Relaxed structures from a DFT study of the gas-phase protolysis Mo(CH2CHCH2)Cp(CO)2 + HCl → Mo(CH2CHCH2)Cl(CO)2 + CpH

They can include metastable forms and fragments. Learned potentials proposed many of the starting structures.

The products' complex (10 C, 1 Cl, 11 H, 1 Mo and 2 O atoms, singlet), relaxed in ωB97X-D3(BJ):
25
pbc="F F F"
Mo -0.11 -0.098 0.347
C 0.911 -1.968 -0.656
H 0.022 -2.327 -1.177
H 1.821 -1.832 -1.247
C 1.041 -2.107 0.724
H 2.037 -1.986 1.164
C -0.086 -2.058 1.587
H -1.021 -2.523 1.265
H 0.103 -2.042 2.664
C 0.359 0.678 -1.771
H 0.812 0.058 -2.545
C 1.121 1.385 -0.813
H 2.206 1.414 -0.715
C 0.177 2.096 0.022
H 0.427 2.77 0.841
C -1.117 1.787 -0.475
H -2.026 2.216 -0.05
C -1.003 1.338 -1.922
H -0.998 2.183 -2.641
C -1.611 0.185 1.726
O -2.473 0.36 2.443
C 1.277 0.413 1.651
O 2.065 0.702 2.437
Cl -2.142 -1.273 -0.65
H -1.79 0.63 -2.206
